Relaxed structures from a DFT study of Tl on Ga's site at the intrinsic stacking fault on (111) in GaAs (F-43m)

They can include metastable forms, forms that only their symmetry keeps from distorting, and reference structures, such as a clean host or a free molecule. Many lattices were held, and may come from another functional. Learned potentials proposed many of the starting structures, and made any amorphous part.

A periodic cell with the fault and a point defect at one site (96 As, 95 Ga and 1 Tl atoms), relaxed in r2SCAN:
192
Lattice="12.0318 -6.9465 0 0 13.8931 0 0 0 26.2312" pbc="T T T"
As 6.014 -3.471 2.44
As 10.026 -3.474 2.44
As 4.01 0.003 2.439
As 8.021 0.001 2.441
As 2.006 3.473 2.439
As 6.018 3.476 2.44
As 10.028 3.474 2.44
As -0.001 6.945 2.44
As 4.01 6.947 2.441
As 8.022 6.949 2.44
As 2.004 10.42 2.44
As 0 0.001 2.62
Ga 8.019 -4.629 3.26
Ga 2.028 -1.17 3.299
Ga 6.015 -1.156 3.26
Ga 10.025 -1.158 3.26
Ga 0 2.343 3.3
Ga 4.013 2.318 3.259
Ga 8.022 2.317 3.26
Ga 2.005 5.789 3.26
Ga 6.016 5.791 3.26
Ga 10.004 5.777 3.3
Ga 0 9.261 3.259
Ga 4.009 9.263 3.26
As 8.02 -4.63 5.716
As 2.019 -1.165 5.747
As 6.016 -1.157 5.717
As 10.026 -1.155 5.717
As -0.001 2.335 5.748
As 4.01 2.317 5.716
As 8.018 2.317 5.717
As 12.03 2.317 5.716
As 2.003 5.792 5.717
As 6.014 5.789 5.717
As 10.01 5.781 5.748
As 4.011 9.263 5.717
Ga 10.023 -5.786 6.54
Ga 8.021 -2.313 6.534
Ga 2.007 1.161 6.54
Ga 6.014 1.158 6.534
Ga 10.024 1.16 6.534
Ga 4.008 4.633 6.534
Ga 2.005 8.107 6.534
Ga 6.015 8.105 6.534
Ga -0.001 11.576 6.54
Ga 4.022 -2.321 6.553
Ga -0.001 4.646 6.553
Ga 8.008 4.626 6.553
As 10.023 -5.786 8.993
As 4.015 -2.317 9.001
As 8.019 -2.314 8.988
As 12.03 -2.307 9.002
As 2.005 1.16 8.993
As 6.014 1.159 8.988
As 10.024 1.16 8.988
As 4.008 4.633 8.988
As 8.013 4.629 9.002
As 12.03 4.631 8.993
As 2.003 8.106 8.988
As 6.014 8.106 8.988
Ga 12.03 -6.945 9.811
Ga 6.019 -3.474 9.818
Ga 10.024 -3.47 9.814
Ga 4.01 0.002 9.813
Ga 8.019 0.002 9.811
Ga 12.03 0.007 9.819
Ga 2.005 3.476 9.814
Ga 6.009 3.472 9.819
Ga 10.024 3.474 9.814
Ga 4.009 6.948 9.811
Ga 8.018 6.948 9.814
Ga 2.005 10.42 9.814
As 12.03 -6.945 12.278
As 6.016 -3.473 12.282
As 10.024 -3.472 12.279
As 4.009 0.002 12.278
As 8.019 0.001 12.277
As 12.03 0.004 12.283
As 2.004 3.474 12.279
As 6.012 3.473 12.283
As 10.025 3.474 12.279
As 4.009 6.948 12.277
As 8.019 6.948 12.279
As 2.003 10.42 12.279
Ga 10.025 -5.788 13.103
Ga 4.008 -2.315 13.099
Ga 8.02 -2.314 13.105
Ga 12.03 -2.315 13.099
Ga 2.003 1.158 13.103
Ga 6.014 1.157 13.105
Ga 10.023 1.159 13.105
Ga 4.008 4.633 13.105
Ga 8.02 4.632 13.1
Ga 12.03 4.632 13.104
Ga 2.005 8.105 13.105
Ga 6.013 8.104 13.105
As 10.027 -5.788 15.569
As 4.008 -2.314 15.563
As 8.021 -2.314 15.57
As 2.005 1.158 15.569
As 6.016 1.158 15.57
As 10.026 1.158 15.57
As 0 4.629 15.563
As 4.011 4.632 15.57
As 8.023 4.633 15.563
As 2.006 8.105 15.57
As 6.015 8.104 15.57
As 0 11.579 15.569
Ga 6.012 -3.47 16.381
Ga 10.028 -3.473 16.386
Ga 0.001 0.001 16.39
Ga 4.011 0 16.386
Ga 8.022 0.001 16.39
Ga 2.005 3.474 16.386
Ga 6.02 3.476 16.382
Ga 10.026 3.475 16.386
Ga 0.001 6.943 16.382
Ga 4.011 6.947 16.39
Ga 8.022 6.946 16.386
Ga 2.006 10.421 16.386
As 6.008 -3.468 18.831
As 10.027 -3.475 18.839
As 0.002 0 18.844
As 4.011 0.001 18.839
As 8.022 0 18.844
As 2.007 3.472 18.839
As 6.026 3.479 18.832
As 10.029 3.473 18.839
As 0.001 6.935 18.832
As 4.012 6.946 18.844
As 8.023 6.947 18.839
As 2.005 10.419 18.839
Ga 8.011 -4.625 19.639
Ga 4.024 2.322 19.64
Ga 0.002 9.248 19.64
Ga 2.008 -1.158 19.66
Ga 6.015 -1.156 19.658
Ga 10.027 -1.161 19.658
Ga 0.002 2.315 19.66
Ga 8.026 2.316 19.658
Ga 2.007 5.786 19.658
Ga 6.02 5.791 19.658
Ga 10.028 5.788 19.66
Ga 4.009 9.263 19.658
As 8.002 -4.62 22.087
As 2.008 -1.158 22.116
As 6.015 -1.155 22.114
As 10.027 -1.163 22.115
As 0.002 2.315 22.116
As 4.034 2.328 22.088
As 8.027 2.317 22.115
As 2.007 5.784 22.115
As 6.021 5.792 22.115
As 10.029 5.788 22.116
As 0.001 9.237 22.088
As 4.007 9.262 22.114
Ga 10.003 -5.774 22.896
Ga 4.013 -2.316 22.936
Ga 8.018 -2.313 22.932
Ga 2.034 1.172 22.896
Ga 6.023 1.161 22.932
Ga 10.028 1.151 22.932
Ga 0.002 4.63 22.936
Ga 4.018 4.634 22.932
Ga 8.024 4.632 22.936
Ga 2.007 8.098 22.932
Ga 6.013 8.108 22.932
Ga 0.003 11.547 22.896
As 9.883 -5.706 25.331
As 2.15 1.241 25.332
As 0.002 11.411 25.332
As 4.007 -2.312 25.393
As 8 -2.298 25.39
As 10.022 1.13 25.39
As 6.044 1.169 25.39
As 0.001 4.625 25.393
As 4.033 4.649 25.39
As 8.028 4.634 25.393
As 2.009 8.076 25.39
As 5.989 8.114 25.39
Ga 6.01 -3.469 26.214
Ga 10.003 -3.437 26.212
Tl 0.001 0 26.214
Ga 4.056 0.004 26.212
Ga 8.022 0 26.214
Ga 10.009 3.434 26.212
Ga 2.031 3.509 26.212
Ga 6.024 3.479 26.214
Ga 0 6.939 26.215
Ga 4.011 6.947 26.214
Ga 7.978 6.951 26.212
Ga 2.026 10.38 26.212
